Relaxed structures from a DFT study of one O2 molecule on free-standing graphene with a six-atom hole (one ring) whose 6 rim atoms are replaced by O

They can include metastable forms, forms that only their symmetry keeps from distorting, and reference structures, such as a clean host or a free molecule. Many lattices were held, and may come from another functional. Learned potentials proposed many of the starting structures, and made any amorphous part.

A sheet (60 C and 8 O atoms, net moment 2 μB), relaxed in r2SCAN+rVV10:
68
Lattice="14.7365 0 0 -7.3683 12.7622 0 0 0 14" pbc="T T F"
C 3.65 0.701 5.49
C 6.132 0.704 5.492
C 8.615 0.704 5.492
C 11.096 0.7 5.491
O 2.45 1.41 5.488
C 4.894 1.399 5.491
C 7.373 1.417 5.493
C 9.852 1.399 5.492
O 12.296 1.408 5.488
O 0.006 2.821 5.475
C 2.437 2.802 5.482
C 4.906 2.826 5.491
C 7.373 2.826 5.493
C 9.841 2.826 5.493
C 12.31 2.801 5.488
C -1.208 3.506 5.483
C 1.218 3.506 5.473
C 3.664 3.53 5.487
C 6.133 3.534 5.492
C 8.614 3.534 5.493
C 11.082 3.529 5.491
C -1.225 4.932 5.486
C 1.235 4.933 5.477
C 3.681 4.949 5.487
C 11.066 4.949 5.492
C 6.139 4.963 5.492
C 8.607 4.963 5.494
C -2.446 5.656 5.49
C 0.005 5.655 5.483
C 2.456 5.656 5.483
C 4.919 5.667 5.49
C 7.373 5.683 5.493
C 9.827 5.667 5.493
C -2.449 7.088 5.491
C 0.005 7.073 5.487
C 2.458 7.088 5.487
C 4.922 7.099 5.49
C 7.373 7.1 5.493
C 9.824 7.099 5.493
C -3.687 7.806 5.492
C -1.229 7.792 5.49
C 1.239 7.792 5.488
C 3.697 7.806 5.489
C 6.143 7.823 5.492
C 8.603 7.823 5.493
C -3.704 9.226 5.492
C -1.236 9.221 5.491
C 1.245 9.221 5.49
C 3.714 9.226 5.49
C 6.16 9.25 5.491
C 8.586 9.25 5.492
C -2.463 9.929 5.492
C 0.005 9.93 5.491
C 2.472 9.929 5.49
O 7.373 9.935 5.492
C -4.931 9.953 5.492
C 4.941 9.954 5.491
O -4.918 11.347 5.49
C 0.005 11.338 5.492
O 4.927 11.347 5.49
C -2.474 11.356 5.492
C 2.484 11.356 5.491
C -3.718 12.055 5.491
C -1.237 12.052 5.492
C 1.246 12.051 5.492
C 3.728 12.055 5.491
O 0.033 2.922 8.527
O 1.128 3.471 8.464

A sheet (60 C and 8 O atoms, net moment 2 μB), relaxed in r2SCAN+rVV10:
68
Lattice="14.7365 0 0 -7.3683 12.7622 0 0 0 14" pbc="T T F"
C 3.675 0.753 5.449
C 6.157 0.756 5.45
C 8.64 0.756 5.449
C 11.121 0.752 5.448
O 2.476 1.461 5.449
C 4.92 1.452 5.449
C 7.398 1.47 5.449
C 9.877 1.451 5.449
O 12.321 1.461 5.448
O 0.03 2.874 5.449
C 2.462 2.855 5.448
C 4.931 2.879 5.448
C 7.398 2.878 5.449
C 9.866 2.878 5.449
C 12.335 2.854 5.449
C -1.183 3.558 5.449
C 1.244 3.558 5.448
C 3.69 3.582 5.447
C 6.158 3.587 5.447
C 8.639 3.587 5.449
C 11.107 3.582 5.449
C -1.2 4.985 5.449
C 1.26 4.985 5.447
C 3.706 5.002 5.444
C 6.164 5.016 5.444
C 8.632 5.015 5.448
C 11.091 5.001 5.449
C -2.421 5.709 5.45
C 0.03 5.708 5.448
C 2.481 5.709 5.444
C 4.945 5.72 5.441
C 7.398 5.735 5.445
C 9.852 5.719 5.449
C -2.424 7.141 5.449
C 0.03 7.125 5.447
C 2.484 7.141 5.441
C 4.947 7.151 5.436
C 7.398 7.152 5.443
C 9.849 7.151 5.448
C -1.204 7.845 5.449
C 1.264 7.845 5.444
C -3.662 7.859 5.449
C 3.722 7.859 5.435
C 6.168 7.875 5.437
C 8.628 7.875 5.446
C -3.679 9.278 5.449
C -1.211 9.273 5.449
C 1.27 9.273 5.445
C 3.738 9.278 5.436
C 6.185 9.301 5.438
C 8.611 9.302 5.446
C -4.906 10.006 5.448
C -2.438 9.982 5.449
C 0.03 9.982 5.448
C 2.497 9.982 5.443
C 4.965 10.006 5.438
O 7.397 9.986 5.443
O -4.893 11.399 5.448
C -2.449 11.408 5.449
C 0.03 11.39 5.449
C 2.508 11.408 5.446
O 4.952 11.397 5.443
C -3.693 12.108 5.449
C -1.211 12.104 5.45
C 1.271 12.104 5.448
C 3.753 12.107 5.446
O 5.178 8.953 8.423
O 4.494 7.945 8.565

A sheet (60 C and 8 O atoms, net moment 2 μB), relaxed in r2SCAN+rVV10:
68
Lattice="14.7365 0 0 -7.3683 12.7622 0 0 0 14" pbc="T T F"
O 7.376 9.948 5.846
C 4.944 9.967 5.849
O 4.929 11.361 5.839
C 3.73 12.069 5.849
C 3.653 0.714 5.854
C 6.134 0.718 5.856
C 8.617 0.718 5.855
C 11.098 0.714 5.853
O 2.453 1.422 5.852
C 4.897 1.413 5.856
C 7.376 1.431 5.856
C 9.854 1.413 5.855
O 12.298 1.422 5.854
O 0.007 2.834 5.853
C 2.44 2.816 5.855
C 4.908 2.84 5.856
C 7.376 2.84 5.856
C 9.843 2.84 5.856
C 12.312 2.815 5.855
C -1.206 3.519 5.855
C 1.221 3.519 5.855
C 3.667 3.543 5.856
C 6.135 3.548 5.856
C 8.616 3.548 5.857
C 11.085 3.543 5.856
C -1.222 4.946 5.856
C 1.238 4.946 5.856
C 3.683 4.963 5.856
C 6.142 4.977 5.856
C 8.61 4.977 5.856
C 11.068 4.962 5.856
C -2.443 5.67 5.856
C 0.008 5.669 5.855
C 2.458 5.67 5.856
C 4.922 5.681 5.856
C 7.376 5.697 5.856
C 9.829 5.681 5.856
C -2.446 7.102 5.856
C 0.008 7.086 5.855
C 2.461 7.102 5.855
C 4.925 7.113 5.856
C 7.376 7.114 5.855
C 9.827 7.113 5.856
C -3.685 7.82 5.856
C -1.226 7.806 5.855
C 1.242 7.806 5.855
C 3.7 7.82 5.855
C 6.146 7.837 5.854
C 8.606 7.836 5.854
C -3.701 9.239 5.855
C -1.233 9.235 5.855
C 1.248 9.235 5.854
C 3.716 9.24 5.852
C 6.162 9.264 5.851
C 8.589 9.263 5.852
C -2.46 9.943 5.855
C 0.007 9.943 5.855
C 2.475 9.943 5.852
C -4.928 9.967 5.853
O -4.915 11.36 5.852
C -2.471 11.37 5.855
C 0.007 11.352 5.855
C 2.486 11.37 5.852
C -3.715 12.069 5.854
C -1.234 12.065 5.856
C 1.249 12.065 5.854
O 0.052 0.047 7.415
O 6.819 12.048 8.161

A sheet (60 C and 8 O atoms, net moment 2 μB), relaxed in r2SCAN+rVV10:
68
Lattice="14.7365 0 0 -7.3683 12.7622 0 0 0 14" pbc="T T F"
O 14.236 0.792 5.838
O 7.391 12.698 6.539
C 3.653 0.695 8.145
C 6.134 0.699 8.145
C 8.617 0.699 8.147
O 2.453 1.403 8.147
C 4.897 1.394 8.145
C 7.376 1.412 8.146
C 9.854 1.394 8.149
C 2.44 2.797 8.147
C 4.908 2.821 8.145
C 7.376 2.821 8.146
C 9.843 2.821 8.149
C 3.667 3.524 8.145
C 6.135 3.529 8.145
C 8.617 3.529 8.147
C 11.085 3.524 8.149
C -1.222 4.927 8.148
C 1.238 4.927 8.148
C 3.684 4.944 8.145
C 11.068 4.944 8.146
C 6.142 4.958 8.145
C 8.61 4.958 8.145
C -2.443 5.651 8.146
C 0.008 5.65 8.148
C 2.459 5.651 8.146
C 4.922 5.662 8.145
C 7.376 5.678 8.145
C 9.83 5.662 8.145
C -2.446 7.083 8.145
C 0.008 7.067 8.146
C 2.461 7.083 8.145
C 4.925 7.094 8.144
C 7.376 7.095 8.144
C 9.827 7.094 8.144
C -3.685 7.801 8.144
C -1.226 7.787 8.145
C 1.242 7.787 8.145
C 3.7 7.801 8.144
C 6.146 7.818 8.144
C 8.606 7.818 8.144
C -3.701 9.22 8.144
C -1.233 9.216 8.144
C 1.248 9.216 8.145
C 3.717 9.221 8.145
C 6.163 9.245 8.145
C 8.589 9.245 8.145
C -4.928 9.948 8.144
C -2.46 9.924 8.144
C 0.008 9.924 8.145
C 2.475 9.924 8.145
C 4.944 9.949 8.146
O 7.376 9.93 8.147
O -4.915 11.341 8.146
C 0.008 11.333 8.145
O 4.93 11.342 8.148
C -2.471 11.351 8.144
C 2.486 11.351 8.146
C -3.715 12.05 8.145
C -1.234 12.046 8.145
C 1.249 12.046 8.146
C 3.73 12.05 8.148
C 11.098 0.695 8.152
O 12.298 1.403 8.162
O 0.008 2.816 8.159
C 12.312 2.796 8.152
C -1.206 3.5 8.151
C 1.221 3.501 8.15
